Relaxed structures from a DFT study of Sn on Ga's site in GaAl7N8 (Cm)

They can include metastable forms and reference structures, such as a clean host or a free molecule. Learned potentials proposed many of the starting structures, and made any amorphous part.

A periodic cell (Al28Ga3N32Sn, charge +1), relaxed in r2SCAN:
64
Lattice="-5.0094 -6.2314 -5.3961 5.0094 -6.2314 5.3961 -5.0098 -6.2314 5.3975" pbc="T T T"
Al -5.008 -7.808 -2.657
N -4.372 -9.358 -1.838
Al -2.479 -9.351 -1.799
N -4.415 -6.23 -1.812
Al -2.508 -6.229 -1.805
Al -2.479 -3.108 -1.8
N -6.943 -12.461 0.002
Al -5.018 -12.461 0.002
N -1.896 -9.355 0.004
N -6.964 -9.337 -0.007
Ga -5.013 -9.346 -0.01
Al -4.998 -6.23 -0.007
N -1.957 -6.229 -0.005
N -1.896 -3.104 0.003
Al -7.46 -10.883 0.922
N -4.417 -10.938 0.927
Al -2.538 -10.875 0.922
N -4.384 -7.759 0.902
Al -2.493 -7.791 0.897
N 0.626 -7.808 0.923
Al -2.493 -4.668 0.896
N 0.626 -4.651 0.923
N 0.65 -10.804 0.96
N 0.65 -1.656 0.96
N -6.898 -14.018 2.715
Al -5.004 -14.014 2.713
N -1.894 -14.023 2.696
N -6.899 -10.904 2.714
Al -5.004 -10.908 2.713
N -1.895 -10.899 2.697
Al 0.001 -10.884 2.739
Al -5.008 -7.812 2.658
N -1.89 -7.8 2.692
Al 0.005 -7.791 2.694
N -1.891 -4.659 2.691
Al 0.005 -4.668 2.694
N -4.348 -6.23 3.47
N -4.414 -15.584 3.598
Al -2.509 -15.579 3.591
N -4.375 -12.461 3.558
Al -2.482 -12.462 3.596
N -4.414 -9.339 3.598
Al -2.509 -9.343 3.591
N 0.637 -9.333 3.558
Al -2.437 -6.229 3.565
N 0.569 -6.23 3.597
Al 2.46 -6.229 3.558
Al -5.004 -15.534 5.394
Ga -5.013 -12.461 5.393
N -1.892 -12.461 5.393
Al -5.005 -9.388 5.394
N -1.954 -9.354 5.39
Ga -0.003 -9.345 5.386
Sn -4.995 -6.23 5.389
N 2.98 -6.23 5.393
Al -2.494 -14.008 6.295
Al -2.494 -10.915 6.295
N 0.625 -10.933 6.298
Al -2.452 -7.807 6.318
N 0.592 -7.753 6.322
Al 2.471 -7.817 6.318
N -1.892 -14.009 8.097
N -1.893 -10.913 8.097
Al 0.002 -10.88 8.055

A periodic cell (Al28Ga3N32Sn, charge -1), relaxed in r2SCAN:
64
Lattice="-5.0094 -6.2314 -5.3961 5.0094 -6.2314 5.3961 -5.0098 -6.2314 5.3975" pbc="T T T"
Al -4.984 -7.807 -2.694
N -4.378 -9.364 -1.827
Al -2.485 -9.367 -1.79
N -4.423 -6.23 -1.806
Al -2.519 -6.23 -1.792
Al -2.485 -3.092 -1.79
N -6.819 -12.461 0.005
Al -4.778 -12.459 0.006
N -1.9 -9.371 0.016
N -6.967 -9.315 -0.024
Ga -5.039 -9.312 -0.013
Al -5.007 -6.229 -0.009
N -1.955 -6.229 0.006
Ga -0.003 -6.231 -0.002
N -1.898 -3.088 0.015
Al -7.394 -10.903 0.912
Al -2.629 -10.885 0.916
Al -2.507 -7.797 0.898
N 0.614 -7.818 0.897
N -4.395 -7.745 0.894
Al -2.506 -4.661 0.898
N 0.615 -4.645 0.897
N -4.522 -10.818 0.998
N 0.762 -10.77 0.992
N 0.775 -1.701 1
Al -5.029 -14.037 2.75
N -1.893 -14.019 2.679
N -1.894 -10.902 2.679
Al 0.022 -10.886 2.701
Al -4.984 -7.773 2.679
N -1.895 -7.831 2.676
Al -0.02 -7.811 2.662
N -1.894 -4.628 2.676
Al -0.018 -4.649 2.662
N -6.905 -14.021 2.756
N -6.91 -10.901 2.754
Al -5.033 -10.884 2.752
N -4.222 -6.228 3.411
N 0.471 -6.23 3.458
N -4.419 -15.599 3.613
Al -2.518 -15.57 3.584
N -4.377 -12.461 3.559
Al -2.48 -12.461 3.579
Al -2.518 -9.352 3.586
N -4.42 -9.322 3.615
N 0.632 -9.328 3.566
Al -2.362 -6.229 3.585
Al 2.378 -6.228 3.563
Al -4.987 -15.59 5.412
N -1.902 -12.462 5.388
N -1.952 -9.377 5.372
Ga -0.025 -9.378 5.382
Al -4.985 -9.333 5.414
N 2.216 -6.224 5.384
Sn 4.94 -6.24 5.383
Al -2.508 -14.012 6.294
Al -2.507 -10.909 6.293
N 0.617 -10.946 6.29
Al -2.378 -7.791 6.311
Al 2.388 -7.798 6.309
N 0.493 -7.87 6.391
N -1.894 -13.996 8.092
N -1.893 -10.925 8.092
Al 0.026 -10.916 8.074

A periodic cell (Al28Ga3N32Sn, charge -3), relaxed in r2SCAN:
64
Lattice="-5.0094 -6.2314 -5.3961 5.0094 -6.2314 5.3961 -5.0098 -6.2314 5.3975" pbc="T T T"
Al -4.967 -7.801 -2.674
Al -7.508 -9.355 -1.824
N -4.363 -9.371 -1.812
Al -2.48 -9.376 -1.786
N -4.415 -6.235 -1.767
Al -2.507 -6.246 -1.782
Al -2.522 -3.144 -1.825
N -6.899 -9.32 -0.069
N -6.785 -12.462 0.008
N -1.91 -9.362 0.014
Al 0.029 -9.427 0.034
Ga -4.986 -9.321 0.021
Al -5.022 -6.253 0.028
N -1.97 -6.26 0.02
Ga -0.015 -6.198 -0.007
N -1.984 -3.185 -0.002
Al -0.044 -2.942 -0.043
Al -2.5 -10.964 0.871
Al -7.361 -10.886 0.924
Al -2.527 -7.818 0.926
N 0.582 -7.793 0.853
Al -2.537 -4.708 0.906
N 0.587 -4.582 0.855
N -4.453 -10.851 0.988
N -4.414 -7.751 0.963
N 0.92 -10.568 1.125
N 0.827 -1.705 1.09
Al -0.012 -7.831 2.635
Al -0.008 -4.631 2.63
N -1.884 -14.033 2.652
Al -4.976 -10.903 2.741
N -1.879 -10.919 2.69
Al 0.041 -10.906 2.664
N -1.884 -7.836 2.688
N -1.875 -4.633 2.663
N -6.871 -14.033 2.777
Al -5.007 -14.047 2.768
N -6.842 -10.945 2.774
Al -5.042 -7.765 2.827
N -4.182 -6.18 3.368
N 0.461 -6.229 3.418
Al 2.362 -6.289 3.51
N -4.4 -15.603 3.617
N -4.353 -12.479 3.562
Al -2.466 -12.473 3.568
N -4.37 -9.37 3.594
Al -2.501 -9.367 3.586
N 0.601 -9.333 3.595
Al -2.357 -6.225 3.596
Sn 4.726 -6.431 5.271
N 2.184 -6.287 5.327
N -1.919 -12.47 5.384
N -1.943 -9.369 5.382
Ga -0.024 -9.386 5.395
Al 0.238 -6.241 5.389
Al -2.545 -14.063 6.247
N 0.586 -10.959 6.306
Al -2.537 -10.898 6.274
Al 2.396 -7.857 6.257
Al -2.371 -7.78 6.329
N 0.496 -7.879 6.408
N -1.966 -14.057 8.023
N -1.908 -10.944 8.084
Al 0.022 -10.914 8.095

A periodic cell (Al28Ga3N32Sn, charge -3, atomic moments summing to 0.9 μB), relaxed in r2SCAN:
64
Lattice="-5.0094 -6.2314 -5.3961 5.0094 -6.2314 5.3961 -5.0098 -6.2314 5.3975" pbc="T T T"
Al -4.995 -7.767 -2.745
Al -7.519 -9.363 -1.807
Al -2.499 -9.359 -1.801
N -4.385 -9.348 -1.833
N -4.409 -6.242 -1.768
Al -2.51 -6.242 -1.782
Al -2.5 -3.125 -1.802
N -6.926 -9.33 -0.037
Ga -5.009 -9.314 -0.009
N -1.937 -9.346 0.012
Al -5.013 -6.242 0.022
N -1.965 -6.243 0.022
Ga -0.011 -6.241 -0.002
N -1.938 -3.138 0.012
Al -7.365 -10.91 0.917
Al -2.575 -10.916 0.897
N -4.413 -7.755 0.932
Al -2.528 -7.8 0.923
N 0.598 -7.846 0.858
Al -2.528 -4.685 0.922
N 0.597 -4.635 0.857
N -4.497 -10.83 0.996
N 0.857 -10.706 1.041
N 0.855 -1.773 1.039
Al 0.006 -7.841 2.64
Al 0.007 -4.641 2.639
Al -5.002 -14.051 2.748
N -1.913 -14.042 2.699
N -1.914 -10.903 2.7
Al 0.014 -10.947 2.651
N -1.863 -7.85 2.677
N -1.862 -4.632 2.675
N -6.87 -14.02 2.767
N -6.87 -10.927 2.768
Al -5.002 -10.893 2.75
Al -5.007 -7.758 2.759
N -4.141 -6.241 3.35
N 0.483 -6.241 3.421
N -4.4 -15.601 3.605
N -4.369 -12.473 3.56
Al -2.479 -12.473 3.576
Al -2.511 -9.352 3.59
N 0.624 -9.365 3.562
N -4.401 -9.342 3.606
Al -2.337 -6.241 3.584
Al 2.412 -6.242 3.551
Al -5.009 -15.684 5.392
N -1.913 -12.472 5.387
N -1.92 -9.382 5.36
Ga -0.002 -9.399 5.386
Al -5.01 -9.261 5.393
N -1.768 -6.24 5.4
Al 0.235 -6.241 5.39
N 2.16 -6.242 5.358
Sn 4.726 -6.24 5.388
Al -2.526 -14.047 6.266
N 0.595 -10.958 6.326
Al -2.527 -10.897 6.267
Al -2.357 -7.801 6.313
Al 2.434 -7.799 6.293
N 0.512 -7.884 6.391
N -1.93 -14.034 8.056
N -1.93 -10.912 8.056
Al 0.003 -10.954 8.154

A periodic cell (Al28Ga3N32Sn, charge -2, atomic moments summing to 0.5 μB), relaxed in r2SCAN:
64
Lattice="-5.0094 -6.2314 -5.3961 5.0094 -6.2314 5.3961 -5.0098 -6.2314 5.3975" pbc="T T T"
Al -4.972 -7.792 -2.681
N -4.368 -9.356 -1.816
Al -2.48 -9.357 -1.789
N -4.414 -6.222 -1.783
Al -2.509 -6.223 -1.786
Al -2.49 -3.1 -1.802
N -6.792 -12.452 0.003
Al -4.771 -12.457 -0.002
N -1.903 -9.351 0.013
N -6.934 -9.309 -0.042
Ga -5.011 -9.307 0.007
Al -5.009 -6.23 0.011
N -1.956 -6.233 0.014
N -1.935 -3.123 0.01
Al -7.375 -10.891 0.914
Al -2.558 -10.917 0.889
Al -2.515 -7.795 0.912
N 0.606 -7.805 0.873
N -4.404 -7.737 0.934
Al -2.515 -4.672 0.904
N 0.604 -4.598 0.87
N -4.479 -10.825 0.992
N 0.83 -10.72 1.027
N 0.805 -1.682 1.052
Al -0.008 -7.809 2.645
Al -0.006 -4.627 2.644
N -1.884 -14.013 2.669
Al -5 -10.882 2.744
N -1.878 -10.901 2.682
Al 0.041 -10.889 2.68
N -1.881 -7.822 2.68
N -1.876 -4.615 2.669
N -6.885 -14.012 2.767
Al -5.016 -14.031 2.758
N -6.874 -10.906 2.761
Al -5.006 -7.753 2.76
N -4.187 -6.182 3.379
N 0.472 -6.218 3.434
Al 2.379 -6.246 3.54
N -4.405 -15.588 3.613
Al -2.505 -15.566 3.579
N -4.362 -12.459 3.559
Al -2.47 -12.453 3.573
N -4.385 -9.338 3.601
Al -2.502 -9.348 3.583
N 0.628 -9.322 3.569
Al -2.35 -6.214 3.587
Sn 4.844 -6.303 5.318
Al -4.981 -15.622 5.419
N -1.907 -12.452 5.385
Ga -5.013 -12.438 5.393
N -1.942 -9.36 5.373
Ga -0.019 -9.372 5.381
Al -5.012 -9.234 5.383
N 2.196 -6.252 5.357
Al -2.518 -14.021 6.269
Al -2.519 -10.889 6.282
N 0.607 -10.939 6.293
Al -2.369 -7.773 6.319
Al 2.394 -7.817 6.288
N 0.496 -7.868 6.399
N -1.925 -14.012 8.054
N -1.898 -10.92 8.085
Al 0.028 -10.9 8.081

A periodic cell (Al28Ga3N32Sn, atomic moments summing to 0.7 μB), relaxed in r2SCAN:
64
Lattice="-5.0094 -6.2314 -5.3961 5.0094 -6.2314 5.3961 -5.0098 -6.2314 5.3975" pbc="T T T"
Al -5.007 -7.81 -2.666
N -4.378 -9.363 -1.826
Al -2.487 -9.358 -1.794
N -4.426 -6.23 -1.804
Al -2.521 -6.23 -1.798
Al -2.487 -3.102 -1.794
N -6.917 -12.461 0.001
Al -4.978 -12.462 0.007
N -2.284 -12.463 0.018
N -1.905 -9.356 0.011
N -6.968 -9.333 -0.01
Ga -5.03 -9.342 -0.013
Al -5.006 -6.23 -0.003
N -1.961 -6.23 0.001
Ga -0.009 -6.23 -0.002
N -1.905 -3.104 0.012
Al 0.006 -3.131 0.005
Al -7.458 -10.889 0.923
N -4.464 -10.907 0.946
Al -2.584 -10.871 0.929
N -4.399 -7.768 0.887
Al -2.508 -7.792 0.899
N 0.613 -7.807 0.913
Al -2.509 -4.669 0.9
N 0.613 -4.652 0.912
N 0.686 -10.774 0.994
N 0.682 -1.681 0.99
N -6.909 -14.018 2.73
Al -5.023 -14.019 2.725
N -1.903 -14.025 2.698
N -6.908 -10.904 2.731
Al -5.022 -10.904 2.725
N -1.903 -10.897 2.698
Al 0.003 -10.88 2.732
Al -5.002 -7.798 2.659
N -1.883 -7.817 2.683
Al -0.001 -7.8 2.685
Al -0.001 -4.66 2.685
N -1.884 -4.643 2.683
N -4.262 -6.231 3.362
N -4.422 -15.584 3.599
Al -2.517 -15.58 3.592
N -4.384 -12.462 3.562
Al -2.489 -12.461 3.592
N -4.422 -9.338 3.599
Al -2.517 -9.342 3.592
N 0.631 -9.327 3.572
Al -2.406 -6.23 3.558
N 0.537 -6.23 3.567
Al 2.43 -6.23 3.568
Sn 4.956 -6.226 5.338
Al -5.003 -15.56 5.403
N -1.902 -12.461 5.393
N -1.96 -9.357 5.386
Ga -0.022 -9.349 5.385
Al -2.507 -14.012 6.293
Al -2.508 -10.91 6.293
N 0.61 -10.924 6.285
Al -2.451 -7.801 6.318
N 0.544 -7.784 6.342
Al 2.424 -7.822 6.326
N -1.901 -14.005 8.092
N -1.902 -10.917 8.091
Al 0.007 -10.894 8.057

A periodic cell (Al56Ga7N64Sn, charge +1), relaxed in r2SCAN:
128
Lattice="-10.0192 -6.2314 0.0014 10.0192 -6.2314 -0.0014 -0.0004 -6.2314 10.7936" pbc="T T T"
N -1.902 -9.351 0.004
Sn -10.003 -6.231 0
N -6.942 -6.232 0.004
Al -5.007 -6.231 0.002
N 3.104 -6.232 0
Al 5.002 -6.231 0.001
N -1.902 -3.112 0.004
Al -2.542 -10.873 0.925
Al 2.562 -10.88 0.924
Al -7.457 -7.815 0.925
N -4.405 -7.756 0.922
Al -2.509 -7.788 0.91
N 0.616 -7.807 0.928
Al 2.51 -7.779 0.909
N 5.608 -7.758 0.926
Al 7.477 -7.822 0.924
N -4.405 -4.705 0.922
Al -2.509 -4.675 0.91
N 0.616 -4.655 0.928
Al 2.51 -4.685 0.909
N 5.608 -4.704 0.925
N 0.65 -10.796 0.968
N 0.65 -1.667 0.967
Al 0 -14.045 2.748
N -1.894 -10.902 2.698
Al -0.001 -10.881 2.748
N 3.12 -10.907 2.712
N -6.9 -7.788 2.713
Al -4.999 -7.787 2.71
N -1.9 -7.794 2.701
Al 0.001 -7.785 2.705
N 3.108 -7.785 2.702
Al 5.003 -7.787 2.708
N 8.125 -7.793 2.696
Al -4.999 -4.675 2.71
N -1.9 -4.67 2.701
Al 0.001 -4.678 2.705
N 3.109 -4.679 2.702
Al 5.004 -4.675 2.708
Al -2.494 -12.463 3.6
N 0.593 -12.463 3.591
Al 2.505 -12.463 3.598
Al -7.493 -9.354 3.605
Al 7.502 -9.351 3.596
N -4.417 -9.348 3.599
Al -2.517 -9.343 3.597
N 0.63 -9.336 3.57
Al 2.527 -9.342 3.604
N 5.603 -9.345 3.598
N -4.381 -6.231 3.565
Al -2.486 -6.231 3.601
N 0.589 -6.232 3.598
Al 2.493 -6.232 3.594
N 5.635 -6.231 3.558
N 0.63 -3.127 3.571
N -1.901 -12.463 5.396
Al 0.003 -12.462 5.403
N 3.05 -12.463 5.396
Ga 5.004 -12.462 5.397
N 3.109 -9.35 5.4
N -6.91 -9.344 5.401
Al -5.005 -9.348 5.4
N -1.958 -9.347 5.395
Ga -0.006 -9.348 5.398
Al 5.015 -9.345 5.399
N 8.061 -9.348 5.394
Ga 10.013 -9.346 5.396
N -1.9 -6.231 5.403
Al 0.006 -6.231 5.391
N 3.054 -6.231 5.394
Ga 5.007 -6.231 5.395
Al -2.502 -14.017 6.302
N 0.612 -13.988 6.32
Al 2.506 -14.023 6.303
Al -7.503 -10.899 6.296
N -4.393 -10.873 6.319
Al -2.502 -10.909 6.302
N 0.612 -10.936 6.32
Al 2.507 -10.902 6.303
N 5.622 -10.872 6.32
Al 7.512 -10.908 6.296
N -4.397 -7.821 6.321
Al -2.507 -7.786 6.298
N 0.621 -7.759 6.306
Al 2.516 -7.795 6.295
N 5.626 -7.82 6.317
N 0.621 -4.703 6.305
Al 0 -17.111 8.055
N -1.9 -14.018 8.098
Al -0.001 -14.014 8.096
N 3.105 -14.025 8.097
N -6.899 -10.893 8.092
Al -4.998 -10.898 8.093
N -1.9 -10.908 8.098
Al -0.001 -10.912 8.096
N 3.105 -10.902 8.097
Al 5.001 -10.9 8.093
N 8.125 -10.914 8.098
Al -5.018 -7.794 8.094
N -1.894 -7.781 8.1
Al -0.001 -7.816 8.055
N 3.121 -7.802 8.091
Al 5.021 -7.796 8.092
N 0.663 -6.232 8.87
Al -2.49 -15.578 8.991
N 0.59 -15.584 8.997
Al 2.501 -15.575 8.987
Al -7.441 -12.463 8.961
N -4.426 -12.463 8.996
Al -2.517 -12.463 8.989
N 0.621 -12.463 8.958
Al 2.518 -12.463 8.992
N 5.583 -12.463 8.99
Al 7.463 -12.463 8.953
Al 2.501 -9.351 8.986
N 5.638 -9.351 8.955
N -4.381 -9.343 8.956
Al -2.49 -9.349 8.99
N 0.59 -9.342 8.997
N 3.056 -15.569 10.787
Al -0.001 -15.528 10.792
N -1.966 -12.463 10.792
Ga -0.01 -12.463 10.791
N 7.987 -12.463 10.79
Al -0.001 -9.399 10.792
N 3.056 -9.357 10.787
Ga -5.013 -9.345 10.786
Ga 5.007 -9.349 10.784

A periodic cell (Al56Ga7N64Sn, charge -1), relaxed in r2SCAN:
128
Lattice="-10.0192 -6.2314 0.0014 10.0192 -6.2314 -0.0014 -0.0004 -6.2314 10.7936" pbc="T T T"
N -1.884 -9.361 0.02
Al 0.037 -9.339 0.023
N -6.87 -6.232 0.007
Al -4.966 -6.231 0.01
N -1.929 -6.232 0.004
Ga 0.033 -6.232 0.004
N 3.182 -6.232 0.009
Al 5.242 -6.231 0.011
N -1.884 -3.103 0.02
Al 0.037 -3.125 0.024
Al -2.616 -10.884 0.923
Al 2.58 -10.896 0.924
Al -7.437 -7.801 0.927
Al -2.476 -7.795 0.911
N 0.649 -7.808 0.928
Al 2.567 -7.774 0.902
Al 7.406 -7.808 0.921
N -4.368 -7.744 0.933
N -4.368 -4.719 0.932
Al -2.476 -4.668 0.911
N 0.649 -4.656 0.929
Al 2.568 -4.69 0.903
N 0.741 -10.77 1.002
N 5.516 -7.869 1
N 5.514 -4.593 1.001
N 0.745 -1.698 1.005
Al -5.043 -10.889 2.744
N -1.892 -10.904 2.693
Al 0.015 -10.895 2.712
N 3.159 -10.911 2.724
Al -10.004 -7.801 2.714
N -6.86 -7.784 2.727
Al -4.969 -7.788 2.717
N -1.877 -7.797 2.707
Al 0.03 -7.794 2.703
N 3.087 -7.788 2.734
Al 4.977 -7.806 2.742
N 8.128 -7.791 2.692
Al -4.97 -4.675 2.717
N -1.877 -4.667 2.707
Al 0.03 -4.67 2.703
N 3.087 -4.676 2.734
Al -2.489 -12.463 3.589
N 0.609 -12.463 3.601
Al 2.52 -12.463 3.596
Al -2.5 -9.352 3.599
Al 2.522 -9.357 3.606
N 5.619 -9.351 3.623
Al -7.497 -9.338 3.608
N -4.4 -9.344 3.625
N 0.629 -9.349 3.582
Al 7.519 -9.343 3.597
N -4.352 -6.232 3.574
Al -2.46 -6.232 3.604
N 0.59 -6.232 3.609
Al 2.488 -6.232 3.612
N 5.63 -6.232 3.567
N 0.629 -3.115 3.583
Ga 0.002 -15.578 5.404
Ga -5.002 -12.463 5.409
N -1.893 -12.463 5.397
Al 0.013 -12.463 5.398
N 3.06 -12.463 5.402
N -6.903 -9.348 5.407
Al -4.996 -9.348 5.406
N -1.948 -9.346 5.402
Ga 0.002 -9.347 5.404
N 3.115 -9.347 5.405
Al 5.023 -9.346 5.404
N 8.072 -9.349 5.4
Ga -5.002 -6.231 5.404
N -1.891 -6.232 5.409
Al 0.015 -6.231 5.407
N 3.062 -6.232 5.41
Al -2.481 -14.018 6.309
N 0.616 -13.986 6.323
Al 2.507 -14.025 6.304
Al -7.498 -10.901 6.316
N -4.372 -10.873 6.322
Al -2.481 -10.908 6.309
N 0.616 -10.94 6.322
Al 2.507 -10.9 6.304
N 5.632 -10.864 6.311
Al 7.523 -10.909 6.309
N -4.388 -7.83 6.312
Al -2.496 -7.786 6.311
N 0.627 -7.766 6.311
Al 2.521 -7.794 6.314
N 5.647 -7.821 6.32
N 0.628 -4.697 6.31
Al -4.966 -14.032 8.101
N -1.876 -14.022 8.106
Al 0.029 -14.018 8.11
N 3.092 -14.045 8.089
N -6.852 -10.886 8.093
Al -4.966 -10.893 8.101
N -1.876 -10.905 8.106
Al 0.03 -10.908 8.11
N 3.092 -10.881 8.089
Al 4.983 -10.889 8.074
N 8.134 -10.927 8.102
Al -5.036 -7.806 8.076
N -1.885 -7.768 8.103
Al 0.021 -7.777 8.087
N 3.167 -7.809 8.092
Al 0.021 -4.685 8.086
N 0.78 -6.231 8.809
N 5.492 -12.463 8.869
Al -2.462 -15.596 9.006
N 0.598 -15.59 9
Al 2.503 -15.59 8.991
Al -7.403 -12.463 8.973
N -4.389 -12.463 8.997
Al -2.482 -12.463 8.998
N 0.66 -12.463 8.963
Al 2.582 -12.463 9.016
Al 7.394 -12.463 8.969
N 5.662 -9.357 8.957
N -4.357 -9.337 8.958
Al -2.461 -9.331 9.007
N 0.598 -9.336 9
Al 2.503 -9.335 8.991
N 3.067 -15.586 10.776
Ga -5.019 -15.549 10.788
N 7.243 -12.461 10.791
Sn 9.911 -12.467 10.778
Ga -5.018 -9.376 10.788
N 3.068 -9.342 10.776

A periodic cell (Al28Ga3N32Sn, charge +1), relaxed in HSE06:
64
Lattice="-5.0094 -6.2314 -5.3961 5.0094 -6.2314 5.3961 -5.0098 -6.2314 5.3975" pbc="T T T"
Al -5.006 -7.81 -2.658
N -4.373 -9.358 -1.833
Al -2.48 -9.351 -1.799
N -4.416 -6.23 -1.814
Al -2.508 -6.23 -1.803
Al -2.479 -3.108 -1.799
N -6.942 -12.461 0.003
Al -5.015 -12.46 0.004
N -1.896 -9.355 0.006
N -6.958 -9.337 -0.006
Ga -5.012 -9.346 -0.012
Al -4.995 -6.23 -0.005
N -1.951 -6.23 -0.005
N -1.895 -3.104 0.005
Al -7.463 -10.882 0.922
N -4.421 -10.932 0.924
Al -2.54 -10.877 0.923
N -4.388 -7.764 0.898
Al -2.495 -7.789 0.897
N 0.622 -7.803 0.919
Al -2.495 -4.67 0.897
N 0.622 -4.657 0.92
N 0.646 -10.809 0.957
N 0.646 -1.65 0.957
N -6.898 -14.018 2.715
Al -5.002 -14.012 2.712
N -1.894 -14.024 2.697
N -6.898 -10.904 2.714
Al -5.002 -10.91 2.712
N -1.895 -10.899 2.698
Al 0.003 -10.881 2.738
Al -5.005 -7.81 2.657
N -1.89 -7.8 2.692
Al 0.007 -7.793 2.692
N -1.89 -4.659 2.692
Al 0.007 -4.666 2.693
N -4.349 -6.23 3.475
N -4.415 -15.583 3.597
Al -2.509 -15.579 3.592
N -4.376 -12.461 3.563
Al -2.483 -12.462 3.596
N -4.415 -9.338 3.596
Al -2.509 -9.343 3.593
N 0.636 -9.332 3.563
Al -2.437 -6.23 3.566
N 0.568 -6.23 3.595
Al 2.46 -6.23 3.56
Al -5.002 -15.534 5.395
Ga -5.012 -12.461 5.391
N -1.891 -12.462 5.395
Al -5.002 -9.388 5.395
N -1.948 -9.354 5.391
Ga -0.002 -9.345 5.385
Sn -4.994 -6.23 5.387
N 2.986 -6.231 5.394
Al -2.497 -14.01 6.295
Al -2.496 -10.913 6.295
N 0.621 -10.927 6.295
Al -2.454 -7.809 6.318
N 0.588 -7.758 6.319
Al 2.469 -7.815 6.319
N -1.892 -14.009 8.097
N -1.892 -10.913 8.097
Al 0.004 -10.881 8.054

A periodic cell (Al28Ga3N32Sn, charge -1), relaxed in HSE06:
64
Lattice="-5.0094 -6.2314 -5.3961 5.0094 -6.2314 5.3961 -5.0098 -6.2314 5.3975" pbc="T T T"
Al -4.985 -7.804 -2.699
N -4.379 -9.36 -1.829
Al -2.485 -9.365 -1.791
N -4.424 -6.23 -1.804
Al -2.52 -6.23 -1.79
Al -2.485 -3.094 -1.792
N -6.823 -12.461 0.004
Al -4.775 -12.46 0.006
N -1.901 -9.371 0.013
N -6.963 -9.316 -0.024
Ga -5.037 -9.31 -0.013
N -1.954 -6.229 0.009
Ga -0.004 -6.23 -0.003
N -1.901 -3.088 0.013
Al -7.39 -10.903 0.914
Al -2.623 -10.888 0.914
Al -2.505 -7.798 0.901
N 0.613 -7.819 0.891
N -4.395 -7.744 0.896
Al -2.505 -4.66 0.901
N 0.613 -4.642 0.891
N -4.518 -10.816 0.999
N 0.763 -10.784 0.984
N 0.769 -1.682 0.989
N -1.895 -14.018 2.68
N -1.895 -10.903 2.68
Al 0.023 -10.889 2.696
Al -4.984 -7.771 2.682
N -1.893 -7.831 2.677
Al -0.016 -7.812 2.659
N -1.892 -4.628 2.677
Al -0.016 -4.648 2.659
N -6.907 -14.019 2.756
Al -5.03 -14.04 2.752
N -6.909 -10.903 2.755
Al -5.032 -10.882 2.753
N -4.223 -6.229 3.427
N 0.474 -6.23 3.456
N -4.418 -15.602 3.616
Al -2.516 -15.57 3.585
N -4.378 -12.461 3.56
Al -2.479 -12.461 3.579
Al -2.516 -9.352 3.585
N -4.418 -9.32 3.617
N 0.63 -9.332 3.565
Al -2.36 -6.229 3.585
Al 2.383 -6.229 3.564
Al -4.989 -15.596 5.413
N -1.906 -12.461 5.388
Al 0 -12.461 5.389
N -1.951 -9.375 5.372
Ga -0.025 -9.38 5.382
Al -4.988 -9.327 5.415
N 2.207 -6.227 5.385
Sn 4.936 -6.235 5.378
Al -2.507 -14.014 6.293
Al -2.507 -10.908 6.293
N 0.615 -10.946 6.292
Al -2.378 -7.789 6.311
Al 2.389 -7.799 6.309
N 0.493 -7.873 6.394
N -1.895 -13.999 8.092
N -1.895 -10.923 8.092
Al 0.026 -10.919 8.078

A periodic cell (Al28Ga3N32Sn, charge -3), relaxed in HSE06:
64
Lattice="-5.0094 -6.2314 -5.3961 5.0094 -6.2314 5.3961 -5.0098 -6.2314 5.3975" pbc="T T T"
Al -4.965 -7.795 -2.683
Al -7.506 -9.354 -1.829
N -4.365 -9.366 -1.815
Al -2.48 -9.376 -1.786
N -4.414 -6.235 -1.766
Al -2.509 -6.244 -1.78
Al -2.524 -3.142 -1.827
N -6.901 -9.324 -0.074
N -6.789 -12.462 0.008
N -1.912 -9.363 0.014
Al 0.027 -9.427 0.032
Ga -4.99 -9.321 0.016
Al -5.024 -6.254 0.029
N -1.969 -6.259 0.021
Ga -0.016 -6.197 -0.008
N -1.983 -3.183 -0.004
Al -0.045 -2.95 -0.042
N 0.578 -7.791 0.846
Al -2.5 -10.962 0.873
Al -7.365 -10.885 0.926
Al -2.528 -7.817 0.927
Al -2.537 -4.705 0.908
N 0.588 -4.587 0.853
N -4.453 -10.849 0.987
N -4.415 -7.755 0.958
N 0.92 -10.551 1.132
N 0.822 -1.697 1.074
Al -0.005 -7.833 2.632
Al -0.003 -4.631 2.628
N -1.884 -14.029 2.651
Al -4.976 -10.901 2.74
N -1.879 -10.921 2.689
Al 0.042 -10.907 2.664
N -1.879 -7.84 2.688
N -1.871 -4.633 2.662
N -6.875 -14.031 2.779
Al -5.009 -14.049 2.77
N -6.843 -10.945 2.776
Al -5.041 -7.763 2.824
N -4.177 -6.187 3.378
N 0.467 -6.23 3.419
Al 2.367 -6.292 3.514
N -4.398 -15.606 3.618
N -4.355 -12.478 3.562
Al -2.464 -12.473 3.569
N -4.369 -9.367 3.594
Al -2.499 -9.369 3.585
N 0.597 -9.335 3.603
Al -2.35 -6.225 3.593
Sn 4.736 -6.422 5.271
N 2.188 -6.289 5.334
N -1.922 -12.474 5.385
N -1.947 -9.371 5.383
Ga -0.029 -9.389 5.401
Al 0.242 -6.239 5.39
Al -2.548 -14.067 6.245
N 0.584 -10.96 6.309
Al -2.537 -10.902 6.277
Al 2.392 -7.86 6.261
Al -2.37 -7.779 6.33
N 0.496 -7.88 6.411
N -1.967 -14.059 8.017
N -1.907 -10.945 8.087
Al 0.025 -10.922 8.103
